Relaxed structures from a DFT study of C on In's site at the P core of the 30° Shockley partial in InP (F-43m)

They can include metastable forms and reference structures, such as a clean host or a free molecule. Learned potentials proposed many of the starting structures, and made any amorphous part.

The defect in the dipole's cell (CIn287P288, charge -2, net moment 1 μB), relaxed in r2SCAN:
576
Lattice="22.3452 -20.4671 0.9988 21.172 20.4671 -0.9253 0 0 16.707" pbc="T T T"
P 12.991 9.724 -0.401
In 29.912 10.715 -0.361
In 27.55 7.25 -0.267
P 27.524 9.809 -0.269
In 15.417 10.596 -0.278
P 15.468 13.166 -0.252
P 17.885 6.374 -0.23
P 25.147 6.387 -0.203
In 20.304 7.23 -0.198
P 20.302 9.792 -0.213
In 22.718 10.666 -0.213
P 22.758 13.23 -0.176
In 17.895 14.03 -0.178
In 25.173 14.135 -0.225
P 17.98 16.591 -0.083
In 20.41 17.467 -0.068
In 22.932 0.415 0.019
C 7.965 0.846 0.022
P 13.305 -0.471 0.06
P 9.548 0.093 0.073
In 28 -2.986 0.232
In 13.478 -3.001 0.286
P 30.534 -7.254 0.395
In 11.137 -6.355 0.42
P 11.084 -3.821 0.361
P 32.979 -3.756 0.365
In 32.952 -6.34 0.483
P 8.738 -7.209 0.597
In 6.529 -2.738 0.584
P 4.117 -3.761 0.782
In 35.421 -2.937 0.845
P 6.668 -0.079 0.9
In 4.191 0.565 0.938
P 42.983 -0.44 1.09
In 40.586 0.418 1.163
P 35.62 -0.402 1.276
P 4.367 3.092 1.281
In 6.832 3.85 1.425
In 35.922 3.888 1.51
P 6.923 6.397 1.462
P 35.965 6.44 1.545
In 9.382 7.156 1.609
P 33.516 3.128 1.68
In 31.142 7.316 1.688
P 31.125 9.863 1.706
In 11.797 10.647 1.662
P 11.889 2.902 1.791
P 14.235 6.367 1.769
P 28.761 6.4 1.814
In 16.658 7.217 1.848
P 16.658 9.779 1.821
In 26.314 10.657 1.823
P 19.165 2.971 1.944
P 26.425 2.973 1.949
In 14.29 3.808 1.856
In 28.823 3.837 1.878
P 21.52 6.376 1.897
In 23.931 7.233 1.884
P 23.908 9.791 1.873
In 19.08 10.635 1.872
P 19.114 13.196 1.91
P 26.307 13.212 1.861
In 21.534 14.062 1.917
In 24.041 17.504 1.95
P 31.266 -0.459 1.971
In 21.579 3.818 1.961
P 21.616 16.622 2.01
P 16.887 -0.43 2.126
P 24.176 -0.444 2.101
In 19.293 0.417 2.104
In 26.575 0.416 2.065
P 9.858 -0.55 2.194
In 12.211 0.392 2.194
P 19.527 -17.488 2.297
In 21.935 -16.624 2.256
P 22.005 -14.065 2.34
P 19.585 -7.24 2.345
In 21.995 -6.394 2.336
P 21.929 -3.839 2.253
In 17.076 -2.979 2.274
In 24.342 -2.997 2.265
In 33.51 0.66 2.325
In 17.198 -13.192 2.391
In 24.422 -13.213 2.351
P 24.446 -10.653 2.377
P 17.201 -10.639 2.411
In 19.609 -9.795 2.371
In 26.874 -9.827 2.424
P 26.863 -7.263 2.387
In 14.74 -6.393 2.422
P 29.238 -3.85 2.353
P 14.688 -3.845 2.371
In 31.657 -2.959 2.389
In 12.359 -9.754 2.524
P 12.324 -7.199 2.529
In 29.285 -6.411 2.461
In 9.947 -3.081 2.511
P 31.735 -10.722 2.566
P 34.169 -7.238 2.599
In 7.518 -6.351 2.68
P 7.514 -3.794 2.713
In 36.604 -6.412 2.822
P 36.666 -3.849 2.914
In 39.117 -3.015 3.009
P 3.069 -0.399 3.043
In 0.649 0.427 3.133
P 39.375 -0.464 3.229
In 7.742 0.501 3.18
In 36.984 0.37 3.344
P 8.108 3.008 3.514
P 37.093 2.956 3.563
In 34.766 7.289 3.642
In 10.588 3.728 3.802
In 32.374 3.995 3.793
P 10.585 6.313 3.753
P 32.338 6.524 3.778
In 13.002 7.204 3.843
P 13.012 9.781 3.777
In 29.917 10.691 3.805
P 17.884 6.37 3.95
In 27.552 7.249 3.904
P 27.521 9.804 3.902
In 15.436 10.631 3.9
P 15.467 13.197 3.924
P 15.528 2.958 3.978
P 30.031 2.97 3.953
In 17.946 3.811 4.027
In 25.21 3.824 4.029
P 25.147 6.382 3.969
In 20.302 7.22 3.982
P 20.287 9.779 3.964
In 22.701 10.637 3.966
P 22.715 13.195 4.005
In 17.895 14.042 4.001
In 25.123 14.063 3.966
P 25.172 16.621 4.048
In 30.125 0.388 4.098
P 22.808 2.968 4.055
P 17.964 16.6 4.102
In 20.392 17.468 4.106
P 27.736 -0.456 4.189
P 20.563 -0.438 4.178
In 15.679 0.408 4.228
In 22.96 0.414 4.174
In 20.713 -2.99 4.332
P 23.115 -17.476 4.352
In 18.314 -16.634 4.392
In 25.518 -16.586 4.385
In 20.796 -13.213 4.433
P 23.213 -7.246 4.432
In 18.373 -6.395 4.432
P 25.57 -3.854 4.373
P 18.314 -3.842 4.352
In 27.989 -3.001 4.415
P 13.266 -0.456 4.38
P 18.387 -14.07 4.466
P 25.621 -14.032 4.459
In 28.054 -13.207 4.54
P 20.815 -10.653 4.458
P 28.093 -10.645 4.537
In 15.997 -9.799 4.509
In 23.23 -9.804 4.462
P 15.972 -7.251 4.489
In 25.635 -6.412 4.464
P 32.995 -3.738 4.539
In 13.483 -3.002 4.46
P 13.587 -10.633 4.579
In 30.53 -9.817 4.633
P 30.541 -7.238 4.569
In 11.124 -6.368 4.647
In 32.96 -6.325 4.657
P 11.074 -3.798 4.681
P 8.723 -7.225 4.753
In 6.42 -3.013 4.893
In 35.463 -2.976 5.014
In 33.594 0.657 5.124
P 6.599 -0.461 5.197
In 4.214 0.455 5.19
P 42.912 -0.438 5.266
In 40.514 0.42 5.356
P 4.422 3.008 5.447
P 35.839 -0.474 5.477
In 6.86 3.861 5.571
P 6.92 6.415 5.644
In 35.945 3.899 5.665
P 35.969 6.449 5.72
In 9.367 7.204 5.811
In 11.801 10.667 5.845
P 33.557 3.109 5.853
In 31.132 7.308 5.885
P 31.121 9.849 5.885
P 11.84 2.877 5.958
In 14.271 3.778 6.041
In 28.809 3.834 6.021
P 14.229 6.349 5.954
P 28.751 6.394 5.988
In 16.653 7.207 6.028
P 16.649 9.77 5.997
In 26.31 10.629 6.004
P 26.301 13.179 6.043
P 19.191 2.971 6.127
P 26.413 2.968 6.123
In 21.599 3.819 6.141
P 21.524 6.374 6.075
In 23.935 7.223 6.06
P 23.902 9.777 6.051
In 19.071 10.621 6.052
P 19.096 13.181 6.088
In 21.511 14.042 6.101
P 31.471 -0.384 6.176
P 21.568 16.6 6.188
In 23.979 17.476 6.155
P 24.149 -0.452 6.286
P 16.991 -0.447 6.27
In 19.374 0.42 6.26
In 26.538 0.412 6.262
In 21.909 -16.619 6.442
P 21.93 -3.843 6.434
In 17.11 -2.999 6.437
In 24.342 -3.004 6.448
P 19.501 -17.485 6.476
P 21.996 -14.058 6.521
In 24.41 -13.193 6.546
P 19.586 -7.242 6.525
In 21.996 -6.398 6.517
P 14.728 -3.877 6.51
P 29.265 -3.823 6.529
In 12.097 0.377 6.542
In 17.205 -13.194 6.566
P 17.203 -10.642 6.593
P 24.445 -10.635 6.562
In 19.611 -9.797 6.551
In 26.873 -9.802 6.62
P 26.871 -7.24 6.571
In 14.764 -6.425 6.584
In 29.299 -6.389 6.639
In 31.687 -2.911 6.566
In 12.376 -9.834 6.682
P 12.368 -7.294 6.67
P 31.733 -10.686 6.75
P 34.168 -7.223 6.778
In 7.538 -6.454 6.886
In 9.93 -3.104 6.886
In 36.604 -6.407 7.014
P 7.532 -3.915 6.97
P 36.656 -3.847 7.121
In 39.098 -2.996 7.197
P 2.953 -0.429 7.224
In 0.576 0.436 7.296
In 7.673 0.46 7.328
P 39.319 -0.443 7.449
In 36.925 0.451 7.596
P 9.928 -0.639 7.735
P 8.084 2.973 7.653
P 37.086 3.009 7.754
In 34.757 7.274 7.828
In 32.356 3.909 7.945
P 10.574 6.311 7.926
P 32.342 6.463 7.95
In 10.567 3.725 7.986
In 12.993 7.202 8.021
P 13.006 9.779 7.954
In 29.912 10.644 7.997
P 15.554 2.964 8.149
P 29.991 3 8.122
P 17.892 6.38 8.128
In 27.546 7.224 8.089
P 20.284 9.778 8.144
P 27.513 9.777 8.085
In 15.434 10.622 8.08
In 22.698 10.628 8.146
P 15.469 13.185 8.104
In 25.112 14.037 8.146
In 30.176 0.45 8.206
P 22.811 2.966 8.243
In 17.963 3.825 8.2
In 25.215 3.819 8.213
P 25.14 6.374 8.152
In 20.309 7.222 8.16
P 22.702 13.182 8.184
In 17.894 14.036 8.181
P 25.133 16.586 8.227
P 27.782 -0.44 8.339
P 17.963 16.594 8.273
In 20.387 17.464 8.297
P 20.56 -0.437 8.378
In 15.858 0.426 8.367
In 22.955 0.411 8.368
P 23.119 -17.474 8.517
In 25.545 -16.614 8.537
P 18.315 -3.845 8.537
In 20.713 -2.99 8.513
P 13.527 -0.501 8.453
In 18.319 -16.621 8.582
P 25.624 -14.055 8.628
In 20.797 -13.207 8.618
P 20.817 -10.647 8.641
P 23.217 -7.241 8.616
In 18.37 -6.399 8.613
P 25.58 -3.848 8.556
In 13.559 -3.054 8.617
In 28 -2.988 8.588
P 18.387 -14.06 8.651
In 28.054 -13.22 8.734
P 28.092 -10.655 8.723
In 15.987 -9.808 8.689
In 23.232 -9.799 8.652
P 15.969 -7.258 8.673
In 25.64 -6.409 8.654
P 32.982 -3.746 8.721
P 13.576 -10.643 8.78
In 30.523 -9.812 8.824
P 30.535 -7.235 8.753
In 11.186 -6.573 8.808
In 32.956 -6.329 8.841
P 11.237 -4.064 8.8
P 8.745 -7.29 8.953
In 6.36 -3.02 9.072
In 35.425 -2.931 9.2
P 6.381 -0.469 9.268
In 4.056 0.446 9.372
P 42.941 -0.445 9.47
In 40.555 0.42 9.526
P 35.625 -0.397 9.629
P 4.4 2.987 9.62
In 6.861 3.797 9.751
P 6.92 6.361 9.826
In 35.918 3.887 9.869
P 35.96 6.439 9.909
P 9.966 -0.653 9.981
P 33.512 3.128 10.036
In 9.36 7.176 10
In 11.794 10.653 10.028
P 11.882 2.893 10.099
P 14.237 6.364 10.125
In 31.14 7.299 10.05
P 31.127 9.842 10.078
In 14.286 3.8 10.208
In 28.821 3.832 10.236
P 28.757 6.392 10.176
In 16.658 7.215 10.207
In 23.933 7.227 10.242
P 16.653 9.776 10.179
P 23.906 9.781 10.231
In 19.073 10.626 10.233
In 26.315 10.637 10.183
P 26.315 13.187 10.217
P 31.265 -0.459 10.328
P 19.179 2.974 10.312
P 26.424 2.97 10.308
In 21.589 3.821 10.321
P 21.522 6.377 10.257
P 19.097 13.185 10.271
In 21.515 14.042 10.287
In 23.989 17.467 10.349
In 26.575 0.414 10.423
P 21.572 16.597 10.375
P 16.989 -0.441 10.494
P 24.175 -0.443 10.465
In 12.254 0.363 10.468
In 19.368 0.423 10.467
In 21.921 -16.622 10.617
P 21.93 -3.836 10.616
In 17.115 -2.992 10.626
In 24.343 -2.996 10.625
P 19.513 -17.486 10.653
P 22.002 -14.062 10.7
In 17.193 -13.194 10.749
In 24.424 -13.22 10.728
P 24.446 -10.658 10.743
In 19.605 -9.794 10.73
P 19.583 -7.239 10.707
In 21.993 -6.391 10.695
P 14.74 -3.877 10.714
P 29.236 -3.852 10.712
In 31.656 -2.96 10.747
In 33.51 0.66 10.68
P 17.196 -10.641 10.776
In 26.878 -9.841 10.819
P 26.863 -7.273 10.758
In 14.762 -6.421 10.77
In 29.283 -6.413 10.826
In 10.002 -3.12 10.803
P 31.728 -10.707 10.931
In 12.377 -9.821 10.899
P 12.369 -7.284 10.927
P 34.166 -7.234 10.957
In 7.548 -6.425 11.053
P 7.582 -3.894 11.093
In 36.6 -6.41 11.183
P 36.662 -3.848 11.273
In 7.769 0.307 11.268
In 39.112 -3.016 11.374
P 2.97 -0.45 11.476
In 0.595 0.425 11.524
P 39.368 -0.466 11.601
In 36.979 0.368 11.707
P 8.129 2.842 11.78
P 37.088 2.955 11.922
In 34.767 7.286 12.016
P 10.573 6.262 12.1
P 32.339 6.522 12.143
P 13.002 9.758 12.133
In 10.573 3.661 12.151
In 32.375 3.993 12.154
In 12.981 7.175 12.2
In 29.925 10.699 12.178
P 15.512 2.956 12.332
P 30.031 2.97 12.312
P 17.88 6.37 12.309
P 25.151 6.388 12.329
In 20.299 7.221 12.341
In 27.554 7.257 12.266
P 20.29 9.779 12.322
P 27.528 9.812 12.266
In 15.424 10.618 12.259
In 22.706 10.641 12.325
P 15.46 13.186 12.283
In 25.146 14.074 12.324
P 22.811 2.972 12.418
In 17.929 3.812 12.384
In 25.212 3.829 12.388
P 22.733 13.197 12.361
In 17.887 14.034 12.363
P 25.217 16.621 12.399
P 27.734 -0.456 12.549
In 15.696 0.405 12.536
In 22.965 0.418 12.544
In 30.123 0.388 12.455
P 17.958 16.593 12.466
In 20.387 17.46 12.48
P 13.315 -0.452 12.628
P 20.571 -0.433 12.566
P 23.116 -17.482 12.695
In 25.547 -16.643 12.718
P 25.567 -3.853 12.734
P 18.313 -3.837 12.728
In 13.467 -2.996 12.747
In 20.711 -2.986 12.697
In 18.308 -16.633 12.752
P 18.381 -14.069 12.825
P 25.633 -14.082 12.814
In 20.79 -13.212 12.79
P 20.809 -10.651 12.817
In 23.223 -9.801 12.819
P 23.208 -7.243 12.791
In 18.37 -6.39 12.795
In 25.631 -6.411 12.826
In 27.986 -3 12.773
P 28.103 -10.728 12.915
In 15.993 -9.79 12.874
P 30.535 -7.258 12.932
P 15.97 -7.242 12.864
P 32.991 -3.748 12.897
In 28.089 -13.319 12.956
P 13.591 -10.638 12.974
In 30.52 -9.842 13.01
In 11.132 -6.323 12.979
In 32.953 -6.338 13.019
P 11.073 -3.775 12.999
P 8.748 -7.223 13.14
In 6.445 -2.901 13.184
In 35.458 -2.982 13.374
P 6.865 -0.438 13.512
In 4.438 0.337 13.471
In 33.594 0.653 13.481
P 42.898 -0.448 13.66
In 40.508 0.419 13.732
P 35.835 -0.48 13.838
P 4.397 2.912 13.782
In 6.882 3.502 13.943
In 35.946 3.898 14.027
P 6.955 6.162 14.032
P 35.972 6.447 14.088
P 33.558 3.106 14.21
In 9.352 7.104 14.184
In 31.136 7.324 14.247
In 11.783 10.627 14.204
P 11.749 2.688 14.277
P 14.194 6.282 14.301
P 28.756 6.404 14.347
P 31.126 9.867 14.257
In 14.155 3.686 14.383
In 28.811 3.842 14.378
P 21.533 6.386 14.43
In 16.615 7.175 14.382
In 23.944 7.249 14.416
P 16.641 9.747 14.351
P 23.932 9.811 14.406
In 19.064 10.615 14.408
In 26.34 10.697 14.361
P 19.107 13.177 14.442
P 26.377 13.26 14.396
P 31.47 -0.388 14.53
P 19.18 2.975 14.481
P 26.416 2.974 14.48
In 21.591 3.827 14.496
In 21.527 14.05 14.454
P 21.611 16.608 14.543
In 24.033 17.494 14.51
P 16.934 -0.433 14.638
In 19.327 0.421 14.629
In 26.537 0.417 14.622
P 24.148 -0.447 14.654
In 11.73 0.032 14.691
P 19.506 -17.487 14.828
In 21.918 -16.625 14.789
P 21.924 -3.839 14.798
In 17.064 -2.985 14.795
In 24.337 -2.998 14.805
P 21.995 -14.064 14.871
In 17.203 -13.188 14.926
In 24.411 -13.204 14.88
P 24.445 -10.645 14.907
In 19.607 -9.791 14.909
P 26.871 -7.257 14.922
P 19.58 -7.236 14.889
In 14.742 -6.372 14.941
In 21.99 -6.393 14.874
P 14.672 -3.827 14.87
P 29.263 -3.829 14.883
In 31.684 -2.916 14.921
P 17.2 -10.635 14.956
In 26.877 -9.823 14.967
P 12.343 -7.225 15.042
In 29.295 -6.396 14.995
P 31.724 -10.763 15.109
In 12.366 -9.77 15.054
P 34.159 -7.255 15.134
In 10.023 -2.425 15.093
In 7.605 -6.258 15.236
P 7.714 -3.695 15.246
In 36.593 -6.423 15.371
P 36.651 -3.861 15.478
P 3.073 -0.412 15.543
In 39.093 -3.005 15.558
In 0.67 0.427 15.632
P 39.314 -0.45 15.817
In 36.923 0.447 15.956
P 37.094 3.004 16.109
P 7.986 2.583 16.206
In 34.756 7.298 16.185
In 32.36 3.915 16.3
P 10.544 6.141 16.279
P 32.348 6.469 16.305
In 10.496 3.469 16.355
In 12.943 7.128 16.362
P 15.508 2.955 16.489
P 29.996 3.003 16.475
In 17.924 3.814 16.544
In 30.179 0.453 16.558
P 22.809 2.971 16.594
In 25.214 3.829 16.565
P 20.53 -0.433 16.74
P 27.786 -0.439 16.692
In 15.676 0.403 16.698
In 25.551 -16.606 16.845
P 23.133 -17.477 16.863
In 18.327 -16.624 16.934
P 18.285 -3.83 16.894
P 25.581 -3.846 16.904
In 20.69 -2.986 16.869
P 18.391 -14.063 17.002
P 25.627 -14.05 16.96
In 28.076 -13.27 17.033
In 20.799 -13.21 16.967
P 20.818 -10.65 16.991
In 15.982 -9.782 17.045
In 23.232 -9.801 16.993
P 15.949 -7.229 17.03
P 23.217 -7.243 16.964
In 18.355 -6.384 16.971
In 25.638 -6.406 16.994
P 28.099 -10.694 17.056
P 13.571 -10.614 17.136
In 30.525 -9.835 17.164
